Relaxed point defects in AgIn2PSe2 (I-4m2)

Each is one defect in a periodic cell, named by the atoms that it adds and removes. Nearby atoms may have rearranged, and its site needn't be the most stable one. Unless it was free, the lattice is the bulk crystal's, which may come from another functional.

In in place of one Ag atom (Ag8In19P9Se18, charge +1, atomic moments summing to 0.6 μB), relaxed in r2SCAN+rVV10:
54
Lattice="12.5415 0 0 0 12.5415 0 6.2707 6.2707 9.2278" pbc="T T T"
Ag 4.101 8.239 0.009
Ag 12.445 4.147 0.05
Ag 12.447 8.224 0.058
Se 2.067 4.22 1.582
Se 6.229 4.227 1.596
Se 10.378 4.219 1.586
Se 2.065 8.39 1.588
Se 6.229 8.393 1.599
Se 10.384 8.386 1.587
Se 2.142 12.568 1.619
Se 6.24 12.58 1.591
Se 10.374 12.558 1.579
In 6.297 2.133 3.14
In 14.656 6.298 3.148
In 6.296 10.481 3.145
In 10.482 2.161 3.166
In 14.665 2.171 3.176
In 6.295 6.305 3.158
In 10.482 6.298 3.154
In 10.479 10.429 3.18
In 14.675 10.433 3.186
P 4.205 6.308 4.612
P 8.389 6.301 4.614
P 12.57 6.301 4.607
P 4.221 10.496 4.611
P 8.384 10.494 4.606
P 12.575 10.477 4.608
P 4.221 14.657 4.61
P 8.384 14.656 4.609
P 12.57 14.663 4.606
In 4.158 4.211 6.036
In 4.161 8.408 6.036
In 8.436 8.397 6.043
In 8.43 4.213 6.053
In 12.568 4.216 6.063
In 12.566 8.385 6.069
In 4.209 12.572 6.075
In 8.401 12.569 6.076
In 12.575 12.567 6.061
Se 10.487 8.34 7.635
Se 14.657 8.334 7.63
Se 6.295 8.417 7.602
Se 6.309 12.515 7.627
Se 10.495 12.503 7.621
Se 14.662 12.499 7.619
Se 6.286 16.647 7.639
Se 10.49 16.653 7.632
Se 14.656 16.654 7.63
In 6.281 6.283 9.223
Ag 10.374 10.376 9.221
Ag 14.506 10.371 9.208
Ag 14.512 14.511 9.223
Ag 10.409 18.72 9.169
Ag 14.493 18.716 9.162

Se in place of one P atom (Ag25In50P24Se51, charge +1), relaxed in r2SCAN+rVV10:
150
Lattice="-10.4512 -10.4512 -9.2278 -10.4512 10.4512 -9.2278 10.4512 -10.4512 -9.2278" pbc="T T T"
In -8.2 -8.357 -24.633
In -8.337 -12.552 -24.52
P -6.254 -12.548 -23.07
Se -10.44 -8.356 -23.068
P -6.233 -8.354 -23.058
In -6.264 -14.636 -21.604
In -6.254 -10.464 -21.622
In -14.635 -6.253 -21.616
In -6.249 -6.247 -21.619
In -10.443 -6.118 -21.51
Se -4.173 -10.454 -20.057
Se -4.168 -6.279 -20.053
Se -4.171 -14.63 -20.044
Se -8.335 -10.418 -20.035
Se -12.551 -6.314 -20.032
Se -8.332 -6.316 -20.035
Se -16.718 -2.098 -20.045
Se -12.533 -2.103 -20.042
Se -8.352 -2.111 -20.041
Se -4.169 -2.101 -20.044
Ag -4.176 -16.722 -18.453
Ag -4.194 -12.538 -18.458
Ag -4.162 -8.372 -18.463
Ag -0.014 -8.364 -18.456
Ag -12.556 -4.2 -18.458
Ag -8.363 -4.212 -18.455
Ag -4.181 -4.196 -18.457
Ag -16.76 -0.009 -18.457
Ag -12.558 -0.008 -18.455
Ag -8.362 -0.016 -18.457
Ag -4.171 -0.015 -18.455
Ag -0.016 -12.516 -18.447
Ag -8.348 -8.367 -18.374
Ag -0.009 -4.21 -18.446
Se -2.058 -16.698 -16.878
Se -6.278 -12.536 -16.864
Se -2.1 -12.537 -16.857
Se -2.087 -8.362 -16.85
Se -14.643 -4.18 -16.868
Se -10.455 -4.186 -16.869
Se -6.266 -4.183 -16.865
Se -2.093 -4.184 -16.856
Se -18.862 -0.016 -16.874
Se -14.654 0.004 -16.873
Se -10.455 -0.001 -16.871
Se -6.262 0.002 -16.868
Se -2.055 -0.021 -16.879
Se -10.451 -8.359 -16.838
Se -6.231 -8.362 -16.847
In -2.223 2.091 -15.404
In -6.27 -14.628 -15.305
In -2.099 -14.619 -15.292
In 2.119 -14.615 -15.294
In -6.262 -10.456 -15.29
In -2.086 -10.45 -15.286
In 2.102 -10.444 -15.29
In -14.629 -6.263 -15.295
In -10.444 -6.26 -15.288
In -6.262 -6.265 -15.293
In -2.091 -6.273 -15.289
In 2.098 -6.273 -15.289
In -14.619 -2.087 -15.312
In -10.444 -2.091 -15.31
In -6.272 -2.09 -15.309
In -2.102 -2.103 -15.294
In -14.596 2.092 -15.31
In -10.442 2.092 -15.313
In -6.283 2.091 -15.306
P 0.011 -14.599 -13.854
P -12.535 -2.088 -13.853
P -8.356 -2.092 -13.85
P 0.006 -2.113 -13.855
P -4.181 -14.621 -13.838
P 4.199 -14.617 -13.841
P -8.353 -10.452 -13.838
P -4.176 -10.446 -13.831
P 0.009 -10.438 -13.837
P 4.188 -10.446 -13.831
P -12.539 -6.267 -13.842
P -8.352 -6.265 -13.841
P -4.178 -6.271 -13.831
P 0.004 -6.276 -13.838
P 4.188 -6.27 -13.833
P -4.185 -2.1 -13.842
P -12.523 2.094 -13.843
P -8.361 2.092 -13.843
P -4.193 2.091 -13.828
In -8.35 -12.543 -12.388
In -4.174 -12.531 -12.374
In 0.009 -12.513 -12.373
In 4.19 -12.531 -12.374
In -8.345 -8.357 -12.396
In -4.179 -8.358 -12.372
In 0.006 -8.357 -12.368
In 4.188 -8.357 -12.373
In -12.543 -4.175 -12.393
In -8.35 -4.176 -12.389
In -4.177 -4.187 -12.374
In 0.005 -4.199 -12.374
In -12.533 -0.001 -12.395
In -8.358 -0.004 -12.394
In -4.186 -0.017 -12.391
In -12.531 4.189 -12.394
In -8.358 4.186 -12.393
In 0.004 -0.14 -12.283
Se -10.444 -8.359 -10.844
Se -6.273 -8.361 -10.813
Se -2.088 -8.361 -10.811
Se 2.099 -8.364 -10.808
Se 6.283 -8.365 -10.812
Se -6.269 -4.173 -10.816
Se -2.084 -4.168 -10.814
Se 2.096 -4.168 -10.815
Se -10.447 -4.135 -10.836
Se -10.446 0.008 -10.83
Se -6.268 0.003 -10.827
Se -2.105 0.039 -10.805
Se -10.444 4.172 -10.828
Se -6.267 4.178 -10.827
Se -10.446 8.316 -10.834
Ag -10.462 -6.252 -9.314
Ag -6.302 -6.266 -9.229
Ag -2.11 -6.265 -9.228
Ag 2.084 -6.266 -9.229
Ag -6.291 -2.082 -9.229
Ag -2.107 -2.074 -9.23
Ag 2.076 -2.075 -9.228
Ag -6.307 2.089 -9.236
Ag -6.29 6.261 -9.228
Ag -2.113 2.088 -9.142
Se -4.201 -6.268 -7.64
Se -0.007 -6.266 -7.644
Se 4.185 -6.269 -7.638
Se -8.408 -6.247 -7.648
Se -8.37 -2.082 -7.629
Se -4.193 -2.084 -7.64
Se -0.009 -2.082 -7.637
Se -8.375 2.093 -7.628
Se -4.226 2.091 -7.619
Se -8.368 6.269 -7.627
In -4.166 -4.176 -6.082
In 0.007 -4.179 -6.08
In -4.178 -0.005 -6.064
In 0.007 -0.007 -6.059
P -2.083 -4.175 -4.622
P 2.095 -4.176 -4.621
P -2.087 0 -4.613
In -2.091 -2.091 -3.163
In -2.093 2.092 -3.166
Ag -0.009 -0.021 -0.088

One Ag vacancy (Ag24In50P25Se50, charge -1), relaxed in r2SCAN+rVV10:
149
Lattice="-10.4512 -10.4512 -9.2278 -10.4512 10.4512 -9.2278 10.4512 -10.4512 -9.2278" pbc="T T T"
In -8.374 -12.497 -24.589
In -8.374 -8.424 -24.582
P -6.294 -12.547 -23.093
P -10.452 -8.366 -23.084
P -6.292 -8.374 -23.09
In -6.285 -10.462 -21.628
In -10.455 -6.289 -21.627
In -6.284 -6.286 -21.626
Se -4.197 -14.622 -20.053
Se -8.369 -10.433 -20.055
Se -4.195 -10.432 -20.051
Se -12.543 -6.257 -20.056
Se -8.367 -6.251 -20.051
Se -4.195 -6.229 -20.05
Se -12.549 -2.073 -20.043
Se -8.37 -2.076 -20.041
Se -16.731 -2.032 -20.031
Se -4.185 -2.021 -20.03
Ag -4.139 -16.718 -18.451
Ag -8.358 -12.518 -18.456
Ag -4.174 -12.525 -18.461
Ag -12.535 -8.343 -18.46
Ag -8.352 -8.335 -18.452
Ag -4.165 -8.32 -18.47
Ag -16.726 -4.134 -18.458
Ag -4.115 -4.108 -18.45
Ag -12.533 -4.162 -18.45
Ag -8.326 -4.159 -18.442
Ag -16.86 0.042 -18.337
Ag -3.994 0.044 -18.323
Se -2.033 -16.735 -16.881
Se -2.079 -12.551 -16.868
Se -6.267 -12.547 -16.857
Se -10.447 -8.372 -16.855
Se -6.257 -8.369 -16.861
Se -2.079 -8.371 -16.87
Se -14.626 -4.2 -16.854
Se -10.437 -4.2 -16.857
Se -6.236 -4.197 -16.858
Se -2.021 -4.183 -16.881
Se -19.042 -0.006 -16.947
Se -14.646 -0.006 -16.878
Se -10.428 -0.009 -16.859
Se -6.219 -0.008 -16.875
Se -1.816 -0.007 -16.946
In -2.078 -2.044 -15.361
In -2.078 2.027 -15.358
In -2.094 -14.655 -15.312
In 2.083 -14.652 -15.308
In -6.286 -10.458 -15.288
In -2.099 -10.461 -15.302
In 2.084 -10.463 -15.299
In -10.46 -6.289 -15.28
In -6.285 -6.288 -15.285
In -2.095 -6.267 -15.318
In 2.083 -6.268 -15.314
In -14.643 -2.096 -15.304
In -10.457 -2.106 -15.298
In -6.271 -2.098 -15.302
In -14.642 2.079 -15.303
In -10.459 2.082 -15.294
In -6.272 2.078 -15.3
P -4.163 -2.095 -13.872
P 0 -2.102 -13.861
P -4.164 2.075 -13.869
P -4.181 -14.635 -13.842
P -0.006 -14.636 -13.842
P 4.169 -14.634 -13.837
P -8.361 -10.455 -13.828
P -4.184 -10.459 -13.841
P -0.007 -10.459 -13.841
P 4.167 -10.46 -13.834
P -12.544 -6.299 -13.813
P -8.372 -6.298 -13.817
P -4.18 -6.284 -13.847
P -0.005 -6.285 -13.85
P 4.169 -6.285 -13.841
P -12.549 -2.101 -13.841
P -8.363 -2.102 -13.841
P -12.551 2.086 -13.839
P -8.364 2.084 -13.841
In -0.008 -12.552 -12.381
In -4.201 -12.548 -12.374
In 4.184 -12.55 -12.367
In -4.198 -8.371 -12.377
In -0.007 -8.368 -12.386
In 4.182 -8.372 -12.371
In -12.547 -4.195 -12.379
In -8.37 -4.195 -12.38
In -4.174 -4.183 -12.407
In -0.006 -4.183 -12.407
In 4.164 -4.184 -12.399
In -12.554 -0.009 -12.386
In -8.367 -0.01 -12.387
In -4.181 -0.012 -12.406
In -0.005 -0.011 -12.411
In -12.548 4.179 -12.379
In -8.373 4.177 -12.382
In -4.176 4.162 -12.405
In -12.494 -8.382 -12.321
In -8.421 -8.381 -12.326
Se -6.277 -8.365 -10.807
Se 6.266 -8.375 -10.802
Se -2.096 -8.34 -10.819
Se 2.081 -8.337 -10.814
Se -10.456 -4.199 -10.805
Se -6.261 -4.165 -10.834
Se -2.091 -4.16 -10.83
Se 2.079 -4.166 -10.826
Se -10.458 0.023 -10.822
Se -6.268 0.012 -10.831
Se -2.094 0.014 -10.833
Se -10.457 4.237 -10.805
Se -6.265 4.206 -10.833
Se -10.455 -8.609 -10.734
Se -10.457 8.652 -10.74
Ag -10.422 -6.417 -9.363
Ag -10.417 6.472 -9.371
Ag -2.075 -10.422 -9.219
Ag 2.135 -10.425 -9.223
Ag -6.272 -6.252 -9.226
Ag -2.092 -6.239 -9.227
Ag 2.105 -6.24 -9.21
Ag -10.436 -2.077 -9.242
Ag -6.251 -2.077 -9.23
Ag -2.081 -2.066 -9.229
Ag -10.431 2.136 -9.235
Ag -6.256 2.119 -9.243
Se -8.384 6.266 -7.655
Se -8.382 -6.281 -7.648
Se -4.175 -6.263 -7.621
Se 0 -6.27 -7.622
Se 4.199 -6.267 -7.624
Se -8.35 -2.099 -7.639
Se -4.17 -2.093 -7.625
Se 0.004 -2.096 -7.622
Se -8.345 2.079 -7.638
Se -4.176 2.077 -7.629
In 4.164 -4.18 -6.051
In -4.183 -0.008 -6.05
In -4.18 4.159 -6.054
In -4.18 -4.175 -6.048
In -0.01 -4.183 -6.048
In -0.009 -0.009 -6.044
P -2.093 -4.164 -4.581
P 2.077 -4.165 -4.584
P -2.102 -0.004 -4.596
In -2.045 -2.079 -3.093
In 2.03 -2.079 -3.098
